Relaxed structures from a DFT study of the aqueous cleavage of the Si-Si bond of Si(SiH3)F2-SiH3 (a cluster model of silicon) by HF with HCl; 3 further explicit waters, its parts already together

They can include metastable forms and fragments. Learned potentials proposed many of the starting structures.

The reactants' complex (1 Cl, 3 F, 14 H, 3 O and 3 Si atoms, singlet), relaxed in B3LYP-D4 in a continuum of water:
24
pbc="F F F"
F 3.353 1.048 0.478
Si 1.756 1.024 0.083
F 1.342 -0.417 0.768
Si 0.798 2.812 1.276
Si 1.714 0.868 -2.265
F -1.734 -2.556 2.022
Cl -1.28 1.026 -0.669
O -1.301 -1.845 -1.799
O -2.107 -0.211 2.024
O -0.016 -2.71 0.133
H -0.265 2.342 2.194
H 1.869 3.458 2.085
H 0.263 3.815 0.326
H 3.12 0.821 -2.754
H 1.022 -0.365 -2.709
H 1.058 2.068 -2.837
H -1.928 -1.51 2.026
H -1.349 -0.882 -1.563
H -0.555 -2.383 -0.738
H -0.786 -1.883 -2.622
H -1.852 0.187 1.146
H -3.044 0.01 2.154
H -0.682 -2.736 0.89
H 0.605 -1.979 0.353

The products' complex (1 Cl, 3 F, 14 H, 3 O and 3 Si atoms, singlet), relaxed in B3LYP-D4 in a continuum of water:
24
pbc="F F F"
F 2.068 -2.073 -0.846
Si 0.895 -1.793 0.213
F 0.914 -0.219 0.527
Si -1.184 -2.765 -0.188
Si -1.317 0.168 2.997
F 1.522 -2.416 1.567
Cl -0.281 -0.589 -2.536
O -1.153 1.944 -1.001
O 1.185 2.807 -0.754
O 2.301 1.092 -2.209
H -1.14 -3.535 -1.449
H -2.226 -1.718 -0.197
H -1.432 -3.694 0.946
H -2.285 0.236 4.118
H -0.039 0.803 3.398
H -1.078 -1.255 2.649
H 0.174 2.502 -0.816
H 1.721 2.124 -1.351
H -1.546 1.693 -0.149
H -0.984 1.088 -1.479
H 1.263 3.691 -1.156
H -1.88 0.87 1.818
H 1.542 0.474 -2.376
H 2.96 0.567 -1.727

An intermediate (1 Cl, 3 F, 14 H, 3 O and 3 Si atoms, singlet), relaxed in B3LYP-D4 in a continuum of water:
24
pbc="F F F"
F -0.029 1.684 0.213
Si -1.344 0.887 0.893
F -1.383 2.035 2.163
Si -3.451 1.434 0.006
Si -0.851 -0.961 2.261
F -1.212 -0.29 -0.544
Cl 1.84 0.54 -3.538
O 2.378 1.152 -0.695
O 0.677 -1.481 -1.667
O 2.689 -1.325 0.035
H -4.306 0.216 -0.047
H -4.18 2.465 0.793
H -3.308 1.937 -1.389
H 0.455 -1.565 1.877
H -0.791 -0.632 3.711
H -1.891 -2.011 2.075
H -0.097 -1.004 -1.198
H 2.239 1.022 -1.703
H 2.6 0.23 -0.324
H 1.489 1.394 -0.319
H 1.422 -1.567 -0.993
H 1.025 -0.847 -2.383
H 2.5 -1.551 0.962
H 3.529 -1.763 -0.187
